Relaxed structures from a DFT study of Y on W's site at the 1/2⟨111⟩ edge dislocation in W (Im-3m)

They can include metastable forms and reference structures, such as a clean host or a free molecule. Learned potentials proposed many of the starting structures, and made any amorphous part.

The defect in the dipole's cell (W608Y), relaxed in PBEsol with the first 430 atoms held:
609
Lattice="39.8148 0 0 0.4843 31.2347 -2.5757 0 0 7.7272" pbc="T T T"
W 19.298 15.622 -1.289
W 0.711 15.689 -1.291
W 3.355 15.82 -1.294
W 16.659 15.759 -1.286
W 6.01 15.929 -1.294
W 14.012 15.882 -1.284
W 8.679 15.984 -1.291
W 11.351 15.967 -1.287
W 0.592 20.234 -1.29
W 3.272 20.339 -1.292
W 16.762 20.297 -1.286
W 5.967 20.417 -1.292
W 11.377 20.444 -1.288
W 14.076 20.389 -1.286
W 8.672 20.455 -1.29
W 0.388 24.712 -1.285
W 3.152 24.807 -1.289
W 16.925 24.777 -1.291
W 5.909 24.88 -1.291
W 8.663 24.918 -1.29
W 11.415 24.911 -1.289
W 14.168 24.861 -1.289
W 37.164 28.962 -1.287
W 40.011 29.091 -1.287
W 3.028 29.21 -1.289
W 17.08 29.177 -1.29
W 5.849 29.31 -1.29
W 14.257 29.289 -1.29
W 8.653 29.368 -1.291
W 11.45 29.361 -1.29
W 5.374 9.097 -0.057
W 7.901 9.272 -0.063
W 0.574 0.068 -0.001
W 17.627 0.074 -0.002
W 3.426 0.197 -0.001
W 14.772 0.211 -0.003
W 6.273 0.311 -0.003
W 11.928 0.324 0
W 9.102 0.365 -0.002
W 26.237 4.12 -0.001
W 29.012 4.095 0
W 31.789 4.123 0.001
W 23.455 4.192 0
W 34.573 4.195 0
W 20.657 4.295 0.002
W 37.372 4.295 -0.003
W 0.37 4.408 -0.006
W 17.84 4.415 0.005
W 3.21 4.536 -0.01
W 14.991 4.553 0.006
W 6.105 4.687 -0.01
W 12.079 4.715 -0.001
W 9.093 4.819 0
W 23.569 8.638 -0.002
W 26.292 8.576 -0.002
W 29.019 8.553 -0.001
W 31.748 8.574 0.001
W 34.474 8.634 0.002
W 20.855 8.729 0.001
W 37.193 8.722 -0.002
W 18.154 8.838 0.008
W 39.901 8.827 -0.008
W 2.76 8.949 -0.023
W 15.489 8.968 0.026
W 10.375 9.293 0.041
W 37.052 13.234 0.002
W 21.007 13.252 -0.003
W 18.364 13.384 -0.001
W 39.701 13.363 0
W 2.523 13.502 -0.004
W 15.731 13.528 0.002
W 5.157 13.643 -0.005
W 7.801 13.742 -0.004
W 13.098 13.666 0.002
W 10.452 13.753 0
W 39.592 17.923 -0.003
W 2.43 18.047 -0.005
W 5.097 18.148 -0.005
W 15.82 18.071 0.002
W 7.779 18.21 -0.003
W 10.468 18.217 0
W 13.151 18.166 0.002
W 39.41 22.452 0.003
W 2.308 22.552 -0.002
W 5.031 22.632 -0.004
W 15.933 22.578 -0.001
W 7.758 22.681 -0.003
W 10.486 22.687 -0.001
W 13.212 22.651 0
W 39.164 26.873 0.003
W 2.158 26.983 0
W 16.072 27.02 -0.002
W 4.952 27.076 -0.002
W 7.733 27.134 -0.003
W 10.508 27.145 -0.002
W 13.285 27.104 -0.001
W 21.919 31.124 0
W 36.119 31.087 -0.002
W 38.972 31.217 -0.001
W 12.895 9.13 0.063
W 7.845 6.914 1.249
W 25.276 1.925 1.288
W 28.078 1.872 1.288
W 30.875 1.887 1.288
W 22.458 2.027 1.288
W 33.685 1.962 1.288
W 36.509 2.071 1.286
W 19.623 2.152 1.289
W 39.346 2.193 1.285
W 2.385 2.325 1.284
W 16.77 2.29 1.288
W 13.895 2.44 1.286
W 5.261 2.468 1.286
W 8.141 2.579 1.282
W 11.014 2.568 1.288
W 28.098 6.325 1.287
W 30.85 6.332 1.288
W 22.591 6.436 1.289
W 25.346 6.362 1.287
W 33.605 6.383 1.288
W 19.829 6.534 1.292
W 36.365 6.465 1.286
W 17.058 6.646 1.3
W 39.13 6.564 1.281
W 2.091 6.674 1.271
W 4.908 6.789 1.259
W 14.248 6.765 1.31
W 11.331 6.902 1.325
W 25.418 10.831 1.284
W 28.12 10.79 1.286
W 30.826 10.796 1.288
W 33.528 10.847 1.29
W 22.728 10.913 1.284
W 36.219 10.936 1.29
W 20.054 11.022 1.287
W 38.894 11.047 1.287
W 17.401 11.149 1.293
W 1.731 11.175 1.279
W 4.355 11.326 1.27
W 14.775 11.3 1.302
W 6.958 11.479 1.267
W 9.565 11.543 1.288
W 12.173 11.461 1.306
W 38.766 15.598 1.287
W 1.592 15.734 1.284
W 17.539 15.714 1.289
W 14.896 15.844 1.292
W 4.239 15.86 1.281
W 12.24 15.945 1.29
W 6.899 15.955 1.283
W 9.57 15.986 1.287
W 1.483 20.271 1.284
W 4.169 20.369 1.283
W 6.868 20.435 1.285
W 12.278 20.431 1.289
W 14.973 20.361 1.29
W 9.574 20.457 1.287
W 1.309 24.746 1.289
W 4.072 24.835 1.286
W 15.086 24.836 1.286
W 6.828 24.898 1.285
W 9.58 24.921 1.286
W 12.332 24.899 1.287
W 38.115 29.006 1.289
W 1.141 29.131 1.288
W 18.025 29.135 1.285
W 3.97 29.246 1.286
W 6.786 29.336 1.285
W 12.383 29.343 1.285
W 15.196 29.255 1.286
W 9.586 29.374 1.285
W 3.644 8.994 2.544
W 6.228 9.16 2.504
W 8.746 9.3 2.54
W 18.579 0.028 2.575
W 1.525 0.112 2.575
W 4.377 0.238 2.574
W 15.724 0.166 2.573
W 7.218 0.338 2.571
W 12.874 0.291 2.574
W 10.042 0.362 2.574
W 27.163 4.106 2.575
W 29.937 4.099 2.576
W 32.716 4.143 2.576
W 24.384 4.164 2.575
W 35.505 4.226 2.575
W 21.591 4.258 2.577
W 38.308 4.331 2.572
W 1.313 4.449 2.568
W 18.781 4.373 2.579
W 15.946 4.505 2.583
W 4.167 4.583 2.566
W 7.089 4.737 2.574
W 13.058 4.661 2.581
W 10.076 4.81 2.566
W 24.476 8.614 2.573
W 27.2 8.563 2.574
W 29.928 8.555 2.576
W 32.656 8.59 2.577
W 21.758 8.696 2.575
W 35.381 8.661 2.577
W 19.052 8.8 2.581
W 38.098 8.755 2.572
W 0.982 8.865 2.564
W 16.375 8.921 2.593
W 13.754 9.07 2.625
W 11.222 9.255 2.642
W 21.891 13.211 2.572
W 35.28 13.158 2.579
W 19.244 13.339 2.574
W 37.936 13.276 2.577
W 0.766 13.408 2.574
W 16.608 13.479 2.577
W 3.401 13.55 2.571
W 13.976 13.623 2.578
W 6.037 13.683 2.571
W 11.336 13.732 2.577
W 8.685 13.758 2.573
W 0.66 17.966 2.572
W 16.705 18.033 2.577
W 3.317 18.084 2.57
W 14.043 18.138 2.578
W 5.99 18.174 2.571
W 8.675 18.219 2.573
W 11.364 18.205 2.576
W 0.498 22.487 2.577
W 16.838 22.548 2.574
W 3.215 22.581 2.572
W 14.12 22.63 2.576
W 5.939 22.653 2.572
W 8.667 22.688 2.573
W 11.395 22.68 2.575
W 40.102 26.911 2.577
W 3.09 27.016 2.574
W 17.005 26.986 2.572
W 5.88 27.1 2.573
W 8.658 27.144 2.573
W 11.433 27.137 2.574
W 14.212 27.08 2.574
W 37.07 31.13 2.574
W 20.015 31.216 2.575
W 3.022 6.712 3.841
W 5.87 6.835 3.829
W 5.223 11.382 3.842
W 7.826 11.514 3.846
W 26.212 1.9 3.864
W 29.01 1.869 3.864
W 31.81 1.906 3.864
W 23.399 1.989 3.863
W 34.625 1.996 3.863
W 20.57 2.109 3.864
W 37.454 2.111 3.861
W 0.48 2.236 3.86
W 17.724 2.243 3.864
W 3.342 2.372 3.86
W 14.856 2.39 3.862
W 6.223 2.512 3.862
W 11.973 2.532 3.86
W 9.099 2.584 3.859
W 26.263 6.345 3.862
W 29.015 6.322 3.863
W 31.768 6.345 3.864
W 23.51 6.408 3.863
W 34.524 6.407 3.863
W 20.75 6.499 3.866
W 37.286 6.497 3.86
W 0.238 6.599 3.854
W 17.984 6.607 3.872
W 15.193 6.724 3.884
W 8.96 6.919 3.85
W 12.319 6.864 3.899
W 26.318 10.813 3.861
W 29.022 10.786 3.862
W 31.728 10.808 3.864
W 23.624 10.882 3.859
W 34.427 10.874 3.866
W 20.943 10.983 3.861
W 37.113 10.971 3.865
W 18.283 11.105 3.866
W 39.78 11.088 3.86
W 2.609 11.222 3.852
W 15.648 11.246 3.874
W 13.041 11.413 3.883
W 10.437 11.53 3.874
W 37.005 15.508 3.865
W 39.646 15.643 3.862
W 18.419 15.668 3.863
W 2.473 15.778 3.858
W 15.778 15.802 3.867
W 5.124 15.897 3.857
W 13.127 15.916 3.867
W 7.788 15.974 3.86
W 10.46 15.981 3.864
W 39.518 20.195 3.863
W 2.377 20.306 3.859
W 15.868 20.331 3.865
W 5.068 20.395 3.859
W 7.77 20.447 3.861
W 13.178 20.412 3.865
W 10.476 20.453 3.863
W 39.28 24.678 3.868
W 2.231 24.778 3.863
W 16.005 24.808 3.861
W 4.99 24.859 3.861
W 7.746 24.911 3.861
W 10.498 24.919 3.862
W 13.25 24.882 3.862
W 39.063 29.049 3.864
W 18.971 29.092 3.86
W 2.086 29.171 3.863
W 16.137 29.217 3.861
W 4.91 29.28 3.861
W 13.319 29.319 3.861
W 7.72 29.356 3.861
W 10.518 29.371 3.861
W 16.676 0.12 5.149
W 5.325 0.277 5.149
W 13.822 0.253 5.149
W 8.161 0.356 5.148
W 36.438 4.259 5.149
W 39.246 4.369 5.146
W 2.259 4.491 5.142
W 5.133 4.634 5.141
W 11.078 4.768 5.137
W 25.384 8.593 5.149
W 39.001 8.79 5.146
W 1.873 8.905 5.135
W 4.513 9.043 5.108
W 7.064 9.223 5.073
W 20.125 13.295 5.148
W 1.645 13.455 5.149
W 4.278 13.598 5.146
W 6.918 13.717 5.147
W 38.711 17.879 5.149
W 1.544 18.008 5.147
W 4.206 18.118 5.146
W 6.884 18.195 5.147
W 4.122 22.608 5.147
W 6.848 22.669 5.148
W 17.939 26.949 5.147
W 6.806 27.119 5.148
W 9.583 27.148 5.149
W 15.141 27.052 5.149
W 39.438 0.025 5.15
W 2.475 0.155 5.151
W 10.984 0.347 5.151
W 25.311 4.14 5.151
W 28.088 4.098 5.151
W 30.863 4.108 5.152
W 22.524 4.224 5.152
W 33.644 4.167 5.151
W 19.72 4.334 5.154
W 16.896 4.459 5.158
W 14.028 4.606 5.156
W 8.095 4.783 5.159
W 28.11 8.556 5.15
W 30.838 8.562 5.152
W 33.565 8.611 5.153
W 22.663 8.666 5.15
W 36.287 8.69 5.151
W 19.952 8.763 5.154
W 17.263 8.878 5.163
W 14.616 9.017 5.187
W 12.057 9.2 5.225
W 9.556 9.3 5.156
W 36.167 13.195 5.154
W 38.819 13.319 5.152
W 17.486 13.431 5.151
W 14.854 13.577 5.154
W 12.218 13.703 5.154
W 9.568 13.762 5.15
W 17.589 17.992 5.153
W 14.932 18.106 5.154
W 9.572 18.221 5.15
W 12.259 18.189 5.153
W 1.403 22.52 5.151
W 15.027 22.606 5.151
W 9.577 22.69 5.15
W 12.304 22.668 5.151
W 38.225 26.834 5.155
W 1.223 26.947 5.152
W 4.022 27.047 5.15
W 12.358 27.123 5.15
W 35.168 31.045 5.15
W 20.968 31.17 5.151
W 38.021 31.173 5.15
W 27.145 1.883 6.44
W 29.943 1.875 6.44
W 32.746 1.932 6.439
W 24.338 1.955 6.439
W 35.567 2.032 6.438
W 21.515 2.067 6.44
W 18.675 2.197 6.44
W 38.399 2.151 6.436
W 1.431 2.28 6.436
W 15.814 2.339 6.439
W 4.301 2.42 6.437
W 12.933 2.49 6.436
W 7.182 2.55 6.436
W 10.057 2.582 6.439
W 27.181 6.332 6.438
W 29.933 6.325 6.439
W 24.428 6.383 6.439
W 32.686 6.362 6.44
W 35.444 6.435 6.438
W 21.671 6.467 6.441
W 38.208 6.53 6.435
W 1.163 6.636 6.426
W 18.907 6.569 6.446
W 3.961 6.749 6.413
W 6.849 6.882 6.393
W 27.219 10.799 6.437
W 29.924 10.788 6.439
W 32.629 10.825 6.441
W 21.835 10.947 6.436
W 24.52 10.855 6.435
W 35.324 10.903 6.442
W 38.005 11.008 6.439
W 0.849 11.131 6.433
W 19.167 11.063 6.44
W 16.523 11.196 6.447
W 3.483 11.273 6.424
W 6.089 11.435 6.417
W 8.694 11.537 6.429
W 37.886 15.553 6.44
W 16.128 6.685 6.456
W 13.293 6.811 6.466
W 10.273 6.922 6.451
W 13.906 11.357 6.457
W 11.304 11.501 6.455
W 27.305 19.74 -1.296
W 29.913 19.697 -1.29
W 32.535 19.771 -1.273
W 24.703 19.893 -1.301
W 22.081 20.048 -1.296
W 35.131 19.956 -1.28
W 37.757 20.107 -1.284
W 19.432 20.18 -1.289
W 31.683 24.337 -1.252
W 25.287 24.436 -1.319
W 34.616 24.485 -1.269
W 22.459 24.558 -1.306
W 37.431 24.607 -1.277
W 19.684 24.672 -1.294
W 28.528 28.675 -1.287
W 31.407 28.685 -1.285
W 25.638 28.78 -1.279
W 34.287 28.813 -1.287
W 22.765 28.912 -1.288
W 19.914 29.049 -1.291
W 28.225 24.476 -1.146
W 26.568 22.062 -0.05
W 29.022 13.02 -0.003
W 31.711 13.043 0.001
W 23.664 13.138 -0.005
W 26.337 13.056 -0.004
W 34.391 13.119 0.002
W 29.037 17.475 -0.002
W 31.685 17.508 0
W 26.388 17.55 -0.01
W 34.328 17.626 -0.001
W 23.749 17.673 -0.006
W 21.115 17.814 -0.002
W 36.957 17.78 -0.001
W 18.473 17.948 0.001
W 29.1 21.987 0.004
W 23.987 22.231 -0.025
W 34.112 22.18 0.038
W 36.734 22.334 0.015
W 21.337 22.364 -0.016
W 18.643 22.478 -0.003
W 30.474 26.456 0.003
W 27.446 26.55 0.031
W 33.442 26.59 0.005
W 24.533 26.656 -0.009
W 36.328 26.747 0.005
W 21.685 26.788 -0.009
W 18.871 26.91 -0.005
W 27.607 30.909 0.001
W 30.435 30.887 0.001
W 24.761 31.004 0.003
W 33.269 30.961 0.001
W 31.58 21.977 0.056
W 25.47 15.329 1.281
W 28.135 15.265 1.283
W 30.809 15.258 1.287
W 33.475 15.335 1.29
W 22.82 15.444 1.283
W 36.126 15.458 1.29
W 20.179 15.576 1.286
W 28.178 19.717 1.269
W 30.798 19.7 1.284
W 25.564 19.837 1.273
W 33.4 19.831 1.299
W 22.956 20.002 1.278
W 36.003 20.009 1.295
W 20.317 20.138 1.284
W 38.638 20.151 1.289
W 17.654 20.259 1.289
W 26.212 24.417 1.251
W 29.385 24.38 1.338
W 32.695 24.385 1.311
W 23.383 24.523 1.266
W 35.566 24.528 1.304
W 20.605 24.634 1.278
W 38.356 24.644 1.294
W 17.844 24.743 1.284
W 29.484 28.672 1.291
W 32.363 28.723 1.289
W 26.593 28.755 1.307
W 23.717 28.869 1.288
W 35.246 28.862 1.288
W 20.861 29.004 1.285
W 29.922 21.934 2.535
W 27.396 22.027 2.454
W 24.855 22.184 2.532
W 27.231 13.038 2.572
W 29.919 13.022 2.574
W 24.553 13.106 2.571
W 32.607 13.062 2.577
W 27.263 17.51 2.566
W 29.916 17.479 2.576
W 32.569 17.54 2.575
W 24.628 17.626 2.568
W 35.206 17.676 2.575
W 21.992 17.765 2.572
W 37.836 17.829 2.574
W 19.355 17.905 2.576
W 32.425 22.045 2.624
W 34.979 22.237 2.607
W 22.224 22.322 2.56
W 19.545 22.441 2.568
W 37.626 22.376 2.583
W 28.476 26.493 2.606
W 31.478 26.495 2.568
W 25.493 26.619 2.567
W 34.412 26.646 2.58
W 22.629 26.746 2.566
W 37.278 26.791 2.581
W 19.808 26.87 2.57
W 28.553 30.892 2.579
W 31.378 30.903 2.579
W 25.71 30.965 2.579
W 34.216 30.999 2.576
W 22.863 31.084 2.578
W 29.056 19.683 3.836
W 26.444 19.8 3.845
W 23.826 19.94 3.847
W 27.166 24.426 3.778
W 24.318 24.49 3.837
W 26.357 15.3 3.857
W 29.026 15.255 3.86
W 31.698 15.279 3.863
W 23.701 15.402 3.858
W 34.36 15.371 3.866
W 21.059 15.532 3.861
W 31.665 19.732 3.864
W 34.264 19.892 3.875
W 21.2 20.096 3.859
W 36.878 20.06 3.867
W 18.543 20.22 3.863
W 30.708 24.318 3.859
W 33.671 24.439 3.886
W 21.529 24.594 3.852
W 36.502 24.569 3.877
W 18.763 24.708 3.858
W 27.561 28.706 3.874
W 30.447 28.667 3.87
W 24.674 28.823 3.87
W 33.327 28.764 3.865
W 36.204 28.912 3.865
W 21.813 28.958 3.862
W 28.126 13.027 5.148
W 25.444 13.079 5.147
W 22.778 13.175 5.147
W 28.149 17.489 5.145
W 25.503 17.58 5.142
W 22.871 17.719 5.147
W 25.668 22.108 5.088
Y 28.303 22.143 5.077
W 23.115 22.274 5.128
W 20.437 22.403 5.143
W 17.743 22.513 5.148
W 26.466 26.575 5.15
W 23.581 26.701 5.145
W 20.745 26.829 5.145
W 30.815 13.029 5.151
W 33.499 13.089 5.154
W 30.805 17.483 5.152
W 33.449 17.581 5.151
W 36.081 17.73 5.151
W 20.235 17.86 5.151
W 30.821 21.895 5.163
W 33.266 22.118 5.202
W 35.863 22.287 5.172
W 38.516 22.415 5.157
W 29.485 26.431 5.159
W 32.466 26.537 5.159
W 35.374 26.698 5.158
W 26.66 30.931 5.155
W 29.494 30.881 5.153
W 32.322 30.927 5.154
W 23.814 31.042 5.154
W 27.246 15.279 6.433
W 29.917 15.253 6.438
W 32.588 15.302 6.44
W 24.587 15.367 6.434
W 35.244 15.414 6.442
W 21.939 15.487 6.436
